Crystal record: ZnIn4N4S (R3m)

This crystal was modelled from ZnIn4P4S (R3m; itself a constructed crystal) by replacing P by N.

The geometry is from r2SCAN (our DFT code, 500 eV cutoff) under symmetry constraints. Single-point runs followed with the hybrid HSE06 (VASP). Values from PBEsol (our DFT code) and the machine-learned potential PET-OMat-S follow a separate relaxation.

Computing times, on virtual CPUs of a shared AMD EPYC server
Method | k-points | One run
r2SCAN (our DFT code) | 7×7×7 | 1.8 min on 1 CPU
PBEsol (our DFT code) | 7×7×7 | 62 s on 1 CPU
r2SCAN+rVV10 (our DFT code) | 7×7×7 | 42 s on 1 CPU
HSE06 (VASP) | 4×4×4 | not given
PET-OMat-S | n/a | under 1 s on 1 CPU
One run is the wall time to compute the 10-atom cell from scratch, at fixed geometry with those k-points, plus any analysis of its bands, orbitals and charges, which differs between methods.

The formation energy's elemental references include the S8 molecule.

The crystal is trigonal (R3m). Its primitive cell in extended XYZ format, in Å:
10
Lattice="1.7881 3.097 0 -1.7881 3.097 0 0 -2.0647 14.7122" pbc="T T T"
N 0 4.129 12.433
N 0 4.129 3.87
N 0 2.065 9.587
N 0 0 6.729
S 0 2.065 0.698
Zn 0 4.129 14.38
In 0 4.129 6.063
In 0 2.065 11.778
In 0 2.065 3.202
In 0 0 8.919

Zn has 1 N at 1.95 and 3 S at 2.31 Å.

Property | r2SCAN | HSE06 | PBEsol | PET-OMat-S
Band gap (eV) | 0.00 | 0.44 | 0.00 | n/a
Formation energy (eV/atom) | −0.239 | n/a | −0.131 | −0.107
Volume per atom (Å³) | 16.29 | n/a | 16.15 | 16.82
Bulk modulus (GPa) | n/a | n/a | n/a | 107
Highest TO phonon at Γ (cm⁻¹) | 598 | n/a | 587 | 561

It has no band gap in r2SCAN.

At 0 K, r2SCAN finds no imaginary vibration at the zone centre.